Relaxed surfaces of W10Ge10Si9 (P-4)

Miller indices refer to the conventional cell with roughly a = 7.6 Å, c = 7.7 Å. A slab's termination, or an adsorbate's site, needn't be the most stable one. Unless it was free, the lattice is the bulk crystal's, which may come from another functional.

A (001) slab with H added as an adsorbate (Ge20HSi18W20), relaxed in r2SCAN with the first 29 atoms held:
59
Lattice="7.5655 0 0 0 7.5655 0 0 0 28.6757" pbc="T T F"
Ge 3.783 0 6.156
Ge 5.28 3.085 6.218
Ge 2.286 4.481 6.218
Ge 0.713 1.453 6.476
Ge 6.852 6.113 6.476
W 5.946 0.797 7.223
W 1.62 6.769 7.223
W 2.983 2.292 7.367
W 0 3.783 7.361
W 4.583 5.273 7.367
Si 2.043 0.705 9.217
Si 4.463 1.474 9.203
Si 6.844 2.05 9.222
Si 3.783 3.783 9.238
Si 0.721 5.516 9.222
Si 3.103 6.091 9.203
Si 5.522 6.861 9.217
Si 1.469 3.091 9.259
Si 6.097 4.474 9.259
W 3.783 0 11.098
W 5.29 2.989 11.111
W 2.275 4.577 11.111
W 0.766 1.561 11.162
W 6.799 6.004 11.162
Ge 6.092 0.723 12.25
Ge 1.473 6.842 12.25
Ge 3.018 2.274 12.298
Ge 0 3.783 12.317
Ge 4.547 5.292 12.298
Ge 3.785 0.001 13.854
Ge 0.725 1.475 13.919
Ge 5.291 3.019 13.875
Ge 2.275 4.548 13.875
Ge 6.844 6.093 13.923
W 6.004 0.77 15.013
W 1.565 6.804 15.013
W 2.989 2.273 15.071
W 0.004 3.781 15.078
W 4.578 5.292 15.063
Si 4.476 1.465 16.915
Si 3.784 3.788 16.937
Si 0.708 5.527 16.946
Si 3.098 6.104 16.918
Si 2.04 0.717 16.964
Si 6.866 2.039 16.958
Si 1.477 3.102 16.973
Si 6.094 4.464 16.968
Si 5.524 6.844 16.951
W 3.793 0.004 18.83
W 5.275 2.981 18.813
W 2.279 4.594 18.805
W 6.803 5.956 18.93
W 0.781 1.611 18.963
Ge 6.101 0.688 19.729
Ge 1.503 6.847 19.772
Ge 3.072 2.335 19.897
Ge 7.519 3.789 19.994
Ge 4.526 5.271 20.006
H 4.474 5.229 21.538

A (001) slab with H added as an adsorbate (Ge20HSi18W20), relaxed in r2SCAN with the first 29 atoms held:
59
Lattice="7.5655 0 0 0 7.5655 0 0 0 28.6757" pbc="T T F"
Ge 3.783 0 6.156
Ge 5.28 3.085 6.218
Ge 2.286 4.481 6.218
Ge 0.713 1.453 6.476
Ge 6.852 6.113 6.476
W 5.946 0.797 7.223
W 1.62 6.769 7.223
W 2.983 2.292 7.367
W 0 3.783 7.361
W 4.583 5.273 7.367
Si 2.043 0.705 9.217
Si 4.463 1.474 9.203
Si 6.844 2.05 9.222
Si 3.783 3.783 9.238
Si 0.721 5.516 9.222
Si 3.103 6.091 9.203
Si 5.522 6.861 9.217
Si 1.469 3.091 9.259
Si 6.097 4.474 9.259
W 3.783 0 11.098
W 5.29 2.989 11.111
W 2.275 4.577 11.111
W 0.766 1.561 11.162
W 6.799 6.004 11.162
Ge 6.092 0.723 12.25
Ge 1.473 6.842 12.25
Ge 3.018 2.274 12.298
Ge 0 3.783 12.317
Ge 4.547 5.292 12.298
Ge 3.783 0 13.853
Ge 0.725 1.471 13.926
Ge 5.292 3.023 13.872
Ge 2.274 4.542 13.872
Ge 6.84 6.095 13.926
W 5.99 0.776 15.011
W 1.576 6.79 15.011
W 2.996 2.28 15.074
W 0 3.783 15.081
W 4.569 5.285 15.074
Si 2.068 0.719 16.94
Si 4.48 1.468 16.932
Si 6.849 2.065 16.941
Si 0.717 5.501 16.941
Si 3.086 6.098 16.932
Si 5.498 6.847 16.94
Si 1.472 3.088 16.982
Si 3.783 3.783 16.956
Si 6.093 4.478 16.982
H 0 0 18.092
W 3.783 0 18.83
W 5.29 2.974 18.834
W 2.275 4.592 18.834
W 0.743 1.517 18.912
W 6.822 6.048 18.912
Ge 3.025 2.273 19.847
Ge 4.54 5.293 19.847
Ge 0 3.783 19.864
Ge 6.027 0.746 20.013
Ge 1.539 6.819 20.013

A (001) slab with Cl added as an adsorbate (ClGe20Si18W20), relaxed in r2SCAN with the first 29 atoms held:
59
Lattice="7.5655 0 0 0 7.5655 0 0 0 28.6757" pbc="T T F"
Ge 3.783 0 6.156
Ge 5.28 3.085 6.218
Ge 2.286 4.481 6.218
Ge 0.713 1.453 6.476
Ge 6.852 6.113 6.476
W 5.946 0.797 7.223
W 1.62 6.769 7.223
W 2.983 2.292 7.367
W 0 3.783 7.361
W 4.583 5.273 7.367
Si 2.043 0.705 9.217
Si 4.463 1.474 9.203
Si 6.844 2.05 9.222
Si 3.783 3.783 9.238
Si 0.721 5.516 9.222
Si 3.103 6.091 9.203
Si 5.522 6.861 9.217
Si 1.469 3.091 9.259
Si 6.097 4.474 9.259
W 3.783 0 11.098
W 5.29 2.989 11.111
W 2.275 4.577 11.111
W 0.766 1.561 11.162
W 6.799 6.004 11.162
Ge 6.092 0.723 12.25
Ge 1.473 6.842 12.25
Ge 3.018 2.274 12.298
Ge 0 3.783 12.317
Ge 4.547 5.292 12.298
Ge 3.784 0 13.855
Ge 0.724 1.475 13.92
Ge 5.29 3.018 13.874
Ge 2.275 4.548 13.874
Ge 6.842 6.092 13.922
W 6.003 0.768 15.015
W 1.564 6.802 15.013
W 2.988 2.273 15.071
W 0.002 3.781 15.08
W 4.576 5.29 15.065
Si 4.475 1.464 16.914
Si 3.781 3.785 16.94
Si 0.705 5.528 16.945
Si 3.093 6.101 16.919
Si 2.039 0.717 16.963
Si 6.864 2.038 16.958
Si 1.475 3.102 16.973
Si 6.092 4.461 16.969
Si 5.521 6.842 16.952
W 3.79 0.009 18.829
W 5.273 2.974 18.814
W 2.27 4.593 18.81
W 6.807 5.95 18.932
W 0.783 1.615 18.959
Ge 6.108 0.692 19.723
Ge 1.49 6.854 19.773
Ge 3.07 2.319 19.906
Ge 4.525 5.272 19.949
Ge 7.534 3.785 20.018
Cl 4.407 5.251 22.139

A (001) slab with Cl added as an adsorbate (ClGe20Si18W20), relaxed in r2SCAN with the first 29 atoms held:
59
Lattice="7.5655 0 0 0 7.5655 0 0 0 28.6757" pbc="T T F"
Ge 3.783 0 6.156
Ge 5.28 3.085 6.218
Ge 2.286 4.481 6.218
Ge 0.713 1.453 6.476
Ge 6.852 6.113 6.476
W 5.946 0.797 7.223
W 1.62 6.769 7.223
W 2.983 2.292 7.367
W 0 3.783 7.361
W 4.583 5.273 7.367
Si 2.043 0.705 9.217
Si 4.463 1.474 9.203
Si 6.844 2.05 9.222
Si 3.783 3.783 9.238
Si 0.721 5.516 9.222
Si 3.103 6.091 9.203
Si 5.522 6.861 9.217
Si 1.469 3.091 9.259
Si 6.097 4.474 9.259
W 3.783 0 11.098
W 5.29 2.989 11.111
W 2.275 4.577 11.111
W 0.766 1.561 11.162
W 6.799 6.004 11.162
Ge 6.092 0.723 12.25
Ge 1.473 6.842 12.25
Ge 3.018 2.274 12.298
Ge 0 3.783 12.317
Ge 4.547 5.292 12.298
Ge 3.782 0 13.855
Ge 0.724 1.473 13.92
Ge 5.29 3.015 13.874
Ge 2.274 4.552 13.873
Ge 6.84 6.093 13.92
W 6.003 0.763 15.015
W 1.561 6.804 15.014
W 2.992 2.276 15.065
W 7.564 3.783 15.071
W 4.571 5.29 15.065
Si 4.473 1.46 16.925
Si 3.781 3.783 16.947
Si 3.09 6.107 16.925
Si 2.061 0.728 16.955
Si 6.863 2.037 16.952
Si 1.474 3.109 16.961
Si 6.089 4.457 16.961
Si 0.699 5.529 16.95
Si 5.502 6.838 16.956
W 5.287 2.976 18.807
W 2.275 4.592 18.806
W 3.78 0 18.868
W 0.814 1.659 18.95
W 6.751 5.907 18.95
Ge 6.157 0.705 19.635
Ge 1.406 6.86 19.646
Ge 3.075 2.329 19.944
Ge 4.488 5.238 19.941
Ge 0.002 3.784 20.101
Cl 3.786 7.562 21.501
